Relaxed point defects in LiNbO2 (P63/mmc)

Each is one defect in a periodic cell, named by the atoms that it adds and removes. Nearby atoms may have rearranged, and its site needn't be the most stable one. Unless it was free, the lattice is the bulk crystal's, which may come from another functional.

O in place of one Nb atom (Li24Nb23O49, charge -5), loosely relaxed in r2SCAN+rVV10:
96
Lattice="8.6912 5.0178 0 0 10.0357 0 0 0 10.3799" pbc="T T T"
Li 5.709 4.936 0.016
Li 0.026 5.127 0.019
Li 2.855 5.006 0.064
Li 4.424 7.519 0.061
Li 1.472 7.583 0.065
Li 2.872 10.046 0.077
Li 5.837 9.965 0.061
Li 4.306 12.49 0.065
Li 7.228 12.581 0.064
Li 1.362 2.489 0.223
Li 8.661 5.098 0.222
Li 7.534 7.355 0.539
O 0.122 3.665 1.094
O 7.023 5.584 1.092
O 2.918 3.342 1.213
O 4.317 5.828 1.243
O 1.489 5.945 1.21
O 0.01 8.343 1.213
O 2.932 8.368 1.224
O 5.796 8.359 1.22
O 1.499 10.84 1.172
O 4.357 10.834 1.224
O 7.248 10.905 1.243
O 5.734 13.297 1.209
Nb 2.814 1.661 2.595
Nb 4.33 4.141 2.595
Nb 1.467 4.184 2.595
Nb 5.851 6.576 2.595
Nb 0.022 6.721 2.595
Nb 2.902 6.714 2.595
O 7.645 7.29 2.595
Nb 4.369 9.181 2.595
Nb 7.367 9.202 2.595
Nb 1.413 9.272 2.595
Nb 5.774 11.69 2.595
Nb 7.247 14.197 2.595
O 4.317 5.829 3.947
O 7.247 10.905 3.947
O 2.918 3.342 3.977
O 1.489 5.945 3.98
O 0.01 8.343 3.977
O 2.932 8.368 3.965
O 5.796 8.359 3.97
O 1.498 10.84 4.017
O 4.356 10.834 3.966
O 5.734 13.296 3.98
O 0.122 3.665 4.097
O 7.023 5.584 4.098
Li 7.535 7.354 4.65
Li 1.363 2.489 4.967
Li 8.661 5.098 4.969
Li 2.855 5.006 5.126
Li 4.425 7.518 5.129
Li 1.473 7.583 5.125
Li 2.873 10.045 5.113
Li 5.838 9.964 5.129
Li 4.307 12.49 5.126
Li 7.229 12.581 5.126
Li 5.71 4.936 5.174
Li 0.027 5.126 5.172
O -0.001 1.671 6.45
O 4.339 4.167 6.444
O 0.005 6.699 6.444
O 2.902 6.688 6.445
O 4.356 9.189 6.446
O 5.796 11.699 6.445
O 1.465 4.194 6.467
O 5.771 6.674 6.472
O 1.46 9.19 6.456
O 7.243 9.222 6.47
O 2.908 11.698 6.455
O 7.237 14.192 6.469
Nb 1.445 0.835 7.786
Nb 2.892 3.337 7.785
Nb 4.337 5.846 7.785
Nb 1.453 5.856 7.785
Nb 7.24 5.854 7.785
Nb 0.003 8.364 7.785
Nb 2.905 8.361 7.785
Nb 5.804 8.356 7.785
Nb 8.687 8.364 7.785
Nb 4.349 10.86 7.785
Nb 7.244 10.875 7.785
Nb 5.79 13.367 7.785
O 1.465 4.194 9.102
O 4.339 4.167 9.125
O 0.005 6.699 9.125
O 2.902 6.688 9.125
O 5.771 6.674 9.098
O 8.69 6.689 9.12
O 1.46 9.189 9.115
O 4.357 9.189 9.124
O 7.243 9.222 9.099
O 2.909 11.698 9.115
O 5.796 11.699 9.125
O 7.238 14.192 9.101

O in place of one Nb atom (Li24Nb23O49, charge -2, atomic moments summing to 0.9 μB), loosely relaxed in r2SCAN+rVV10:
96
Lattice="8.6912 5.0178 0 0 10.0357 0 0 0 10.3799" pbc="T T T"
Li 2.868 5.008 0.015
Li 4.433 7.517 0.014
Li 1.467 7.569 0.015
Li 2.891 10.036 0.016
Li 5.843 9.96 0.014
Li 4.316 12.503 0.014
Li 7.234 12.569 0.015
Li 1.39 2.51 0.12
Li 8.658 5.064 0.119
Li 7.516 7.365 0.462
O 0.148 3.679 1.135
O 7.025 5.551 1.136
O 5.796 8.358 1.225
O 2.862 3.316 1.257
O 4.314 5.821 1.259
O 1.482 5.943 1.265
O 0.005 8.408 1.26
O 2.923 8.366 1.26
O 1.524 10.822 1.255
O 4.351 10.844 1.261
O 7.253 10.911 1.259
O 5.731 13.3 1.265
Nb 4.295 4.138 2.595
Nb 1.419 4.242 2.595
Nb 7.164 4.169 2.595
Nb 5.844 6.59 2.595
Nb 2.922 6.707 2.595
Nb 0.01 6.752 2.595
O 7.647 7.289 2.595
Nb 4.398 9.165 2.595
Nb 7.352 9.201 2.595
Nb 1.49 9.255 2.595
Nb 2.862 11.647 2.595
Nb 5.788 11.671 2.595
O 2.862 3.316 3.934
O 4.314 5.821 3.931
O 1.482 5.943 3.926
O 0.005 8.408 3.93
O 2.923 8.366 3.93
O 1.525 10.822 3.935
O 4.351 10.843 3.929
O 7.253 10.91 3.931
O 5.731 13.3 3.926
O 5.796 8.358 3.964
O 0.149 3.679 4.055
O 7.025 5.551 4.054
Li 7.519 7.364 4.725
Li 1.391 2.51 5.071
Li 8.658 5.063 5.072
Li 2.868 5.008 5.175
Li 5.721 4.967 5.221
Li 0.005 5.101 5.22
Li 4.433 7.517 5.176
Li 1.467 7.568 5.175
Li 2.891 10.036 5.174
Li 5.843 9.959 5.176
Li 4.317 12.503 5.176
Li 7.233 12.569 5.175
O 0.001 1.67 6.432
O 4.337 4.166 6.436
O 0.006 6.701 6.436
O 2.899 6.689 6.438
O 1.456 9.195 6.443
O 4.352 9.193 6.439
O 2.902 11.699 6.443
O 5.794 11.702 6.438
O 1.461 4.19 6.459
O 5.777 6.673 6.463
O 7.246 9.218 6.463
O 7.239 14.197 6.46
Nb 1.446 0.834 7.785
Nb 2.892 3.336 7.785
Nb 4.339 5.848 7.785
Nb 1.453 5.858 7.785
Nb 7.238 5.854 7.785
Nb 0.003 8.366 7.785
Nb 2.902 8.36 7.785
Nb 5.802 8.355 7.785
Nb 8.686 8.363 7.785
Nb 4.347 10.864 7.785
Nb 7.242 10.874 7.785
Nb 5.79 13.37 7.785
O 0.001 1.669 9.138
O 1.462 4.19 9.11
O 4.337 4.167 9.134
O 0.006 6.701 9.134
O 2.899 6.689 9.132
O 5.777 6.673 9.107
O 1.456 9.194 9.127
O 4.352 9.193 9.132
O 7.246 9.218 9.107
O 2.902 11.699 9.127
O 5.794 11.702 9.132
O 7.239 14.196 9.11
Li 5.722 4.966 10.349
Li 0.006 5.102 10.351

O in place of one Nb atom (Li24Nb23O49, charge -4, atomic moments summing to 0.9 μB), loosely relaxed in r2SCAN+rVV10:
96
Lattice="8.6912 5.0178 0 0 10.0357 0 0 0 10.3799" pbc="T T T"
Li 5.712 4.953 0.001
Li 0.014 5.116 0.001
Li 2.862 5.007 0.051
Li 4.429 7.521 0.052
Li 1.47 7.572 0.051
Li 2.877 10.044 0.061
Li 5.839 9.962 0.051
Li 4.314 12.498 0.052
Li 7.232 12.574 0.05
Li 1.375 2.5 0.187
Li 8.658 5.08 0.187
Li 7.538 7.352 0.518
O 0.13 3.671 1.103
O 7.023 5.573 1.104
O 2.904 3.339 1.225
O 4.316 5.826 1.249
O 1.488 5.936 1.231
O 0.007 8.355 1.225
O 2.922 8.368 1.238
O 5.795 8.36 1.224
O 1.501 10.837 1.213
O 4.351 10.843 1.239
O 7.252 10.905 1.247
O 5.74 13.299 1.231
Nb 2.818 1.653 2.594
Nb 4.325 4.141 2.595
Nb 1.453 4.189 2.595
Nb 5.854 6.574 2.595
Nb 0.023 6.725 2.595
Nb 2.906 6.712 2.595
O 7.648 7.289 2.595
Nb 4.378 9.177 2.595
Nb 7.372 9.202 2.595
Nb 1.426 9.27 2.595
Nb 5.784 11.68 2.595
Nb 7.233 14.202 2.595
O 4.317 5.826 3.941
O 7.251 10.905 3.943
O 2.905 3.339 3.966
O 1.488 5.936 3.959
O 0.007 8.356 3.965
O 2.923 8.368 3.952
O 5.795 8.36 3.965
O 1.501 10.836 3.976
O 4.351 10.843 3.951
O 5.74 13.299 3.959
O 0.13 3.671 4.087
O 7.022 5.573 4.086
Li 7.541 7.351 4.67
Li 1.376 2.5 5.003
Li 8.658 5.079 5.003
Li 2.862 5.007 5.14
Li 4.43 7.521 5.138
Li 1.471 7.571 5.139
Li 2.878 10.044 5.129
Li 5.839 9.961 5.139
Li 4.315 12.498 5.139
Li 7.232 12.574 5.14
Li 5.712 4.954 5.189
Li 0.013 5.116 5.19
O 4.338 4.169 6.442
O 0.004 6.699 6.445
O 2.901 6.689 6.443
O 8.689 6.688 6.445
O 1.459 9.191 6.45
O 4.352 9.192 6.443
O 5.794 11.703 6.443
O 1.463 4.191 6.466
O 5.771 6.676 6.467
O 7.24 9.221 6.467
O 2.905 11.699 6.452
O 7.237 14.194 6.466
Nb 2.893 3.337 7.785
Nb 4.34 5.849 7.785
Nb 1.456 5.856 7.785
Nb 7.233 5.852 7.785
Nb 0.003 8.372 7.785
Nb 2.903 8.359 7.785
Nb 5.802 8.355 7.786
Nb 8.683 8.366 7.785
Nb 1.444 10.866 7.786
Nb 4.351 10.862 7.785
Nb 7.235 10.872 7.785
Nb 5.789 13.374 7.785
O 1.464 4.191 9.103
O 4.338 4.169 9.128
O 0.004 6.698 9.125
O 2.901 6.689 9.127
O 5.771 6.676 9.103
O 8.689 6.688 9.125
O 1.459 9.19 9.121
O 4.353 9.192 9.127
O 7.241 9.221 9.103
O 2.906 11.699 9.118
O 5.794 11.703 9.127
O 7.238 14.194 9.104

One Li vacancy (Li45Nb46O92, charge -1), relaxed in r2SCAN+rVV10:
183
Lattice="10.1397 7.5268 0 -1.4485 7.5268 10.3799 7.2426 -2.5089 10.3799" pbc="T T T"
O 7.244 5.856 1.248
O 1.483 0.857 1.286
Nb 0 1.666 2.583
Nb 2.902 1.677 2.606
Nb 4.347 4.184 2.595
Nb 7.244 4.184 2.594
Nb 8.697 6.696 2.584
Nb 11.582 6.696 2.583
O 1.447 0.836 3.938
O 4.353 0.835 3.944
O 5.796 3.348 3.94
O 2.9 3.352 3.944
O 4.346 5.856 3.939
O 7.246 5.857 3.936
O 10.14 5.857 3.938
O 8.693 8.364 3.938
Li 2.897 -0.003 5.188
Li 1.446 2.507 5.187
Li 4.346 2.509 5.19
Li 7.242 2.51 5.188
Li 2.898 5.018 5.188
Li 5.796 5.02 5.187
Li 8.691 5.022 5.186
Li 11.589 5.022 5.186
Li 4.346 7.527 5.189
Li 7.246 7.527 5.186
Li 10.141 7.528 5.185
Li 8.694 10.037 5.188
O 4.349 -0.839 6.444
O 2.897 1.669 6.44
O 5.79 1.677 6.435
O 8.696 1.677 6.435
O 1.451 4.174 6.435
O 4.347 4.182 6.438
O 7.244 4.185 6.439
O 10.139 4.185 6.439
O 2.905 6.691 6.434
O 5.798 6.691 6.439
O 8.692 6.692 6.441
O 11.588 6.69 6.442
O 7.245 9.199 6.441
O 10.14 9.199 6.442
O 8.692 11.711 6.443
Nb 4.347 0.834 7.785
Nb 7.242 0.842 7.772
Nb 2.898 3.343 7.783
Nb 5.793 3.346 7.783
Nb 8.692 3.347 7.783
Nb 11.587 3.344 7.783
Nb 1.455 5.851 7.772
Nb 4.347 5.854 7.783
Nb 7.243 5.855 7.785
Nb 10.14 5.855 7.786
Nb 13.04 5.853 7.786
Nb 2.895 8.361 7.785
Nb 5.794 8.364 7.785
Nb 8.692 8.364 7.787
Nb 11.589 8.362 7.787
Nb 7.242 10.876 7.785
Nb 10.14 10.875 7.785
O 7.243 -0.797 9.092
O 5.795 1.675 9.123
O 8.691 1.675 9.123
O 11.588 1.672 9.129
O 1.452 4.18 9.123
O 4.346 4.181 9.128
O 7.243 4.182 9.128
O 10.14 4.182 9.13
O 13.035 4.179 9.124
O 0.035 6.67 9.092
O 2.9 6.688 9.123
O 5.795 6.691 9.129
O 8.691 6.691 9.131
O 11.589 6.69 9.131
O 14.487 6.69 9.132
O 4.345 9.198 9.13
O 7.243 9.201 9.13
O 10.14 9.2 9.131
O 13.038 9.198 9.131
O 5.792 11.707 9.124
O 8.691 11.709 9.132
Li 5.84 -0.081 10.379
Li 8.643 -0.079 10.379
Li 4.35 2.499 10.379
Li 7.243 2.495 10.376
Li 10.136 2.498 10.379
Li 13.047 2.514 10.377
Li 2.886 5.024 10.376
Li 5.792 5.016 10.378
Li 8.693 5.015 10.379
Li 11.601 5.016 10.38
Li 14.579 5.015 10.38
Li 1.355 7.529 10.379
Li 4.333 7.529 10.379
Li 7.241 7.53 10.38
Li 10.142 7.529 10.381
Li 13.048 7.521 10.383
Li 2.887 10.031 10.382
Li 5.798 10.047 10.38
Li 8.691 10.05 10.383
Li 11.584 10.046 10.38
Li 7.291 12.625 10.38
Li 10.095 12.627 10.38
O 7.242 0.836 11.627
O 10.142 0.838 11.635
O 2.897 3.347 11.628
O 5.794 3.345 11.628
O 8.691 3.344 11.629
O 11.589 3.347 11.629
O 1.447 5.856 11.627
O 4.345 5.855 11.628
O 7.243 5.854 11.628
O 10.139 5.854 11.63
O 13.034 5.857 11.636
O 2.899 8.366 11.635
O 5.794 8.363 11.629
O 8.691 8.363 11.631
O 11.588 8.364 11.631
O 14.482 8.365 11.636
O 4.346 10.873 11.63
O 7.243 10.87 11.636
O 10.139 10.87 11.636
O 15.899 5.875 11.667
O 8.691 13.342 11.667
Nb 5.794 1.67 12.973
Nb 8.692 1.669 12.974
Nb 4.344 4.182 12.972
Nb 7.242 4.181 12.972
Nb 10.14 4.181 12.974
Nb 13.039 4.185 12.974
Nb 2.894 6.692 12.973
Nb 5.794 6.69 12.973
Nb 8.691 6.69 12.974
Nb 11.587 6.691 12.976
Nb 14.479 6.694 12.987
Nb 4.347 9.201 12.976
Nb 7.242 9.198 12.976
Nb 10.141 9.199 12.976
Nb 13.036 9.203 12.976
Nb 8.692 11.703 12.987
Nb 11.587 11.711 12.974
O 7.242 0.834 14.315
O 5.794 3.346 14.317
O 8.689 3.346 14.318
O 4.346 5.854 14.317
O 7.242 5.853 14.317
O 10.136 5.853 14.319
O 13.029 5.854 14.325
O 5.795 8.36 14.32
O 8.69 8.36 14.32
O 11.587 8.363 14.321
O 14.483 8.371 14.324
O 7.238 10.868 14.324
O 10.144 10.868 14.324
O 13.037 10.876 14.319
O 11.585 13.384 14.315
Li 7.24 2.508 15.571
Li 5.793 5.017 15.574
Li 8.688 5.018 15.573
Li 4.345 7.523 15.573
Li 7.242 7.523 15.573
Li 10.138 7.525 15.572
Li 13.036 7.527 15.571
Li 8.692 10.035 15.571
Li 11.588 10.036 15.569
Li 14.488 10.038 15.572
Li 13.037 12.548 15.571
O 7.241 4.181 16.82
O 5.794 6.688 16.821
O 8.688 6.688 16.823
O 11.588 6.689 16.82
O 10.138 9.197 16.819
O 13.034 9.193 16.815
O 11.581 11.71 16.815
O 14.487 11.709 16.821
Nb 4.352 5.849 18.176
Nb 7.237 5.849 18.175
Nb 8.69 8.361 18.165
Nb 11.587 8.361 18.164
Nb 13.032 10.868 18.152
Nb 15.933 10.878 18.176
O 8.69 6.689 19.511
O 14.451 11.688 19.473
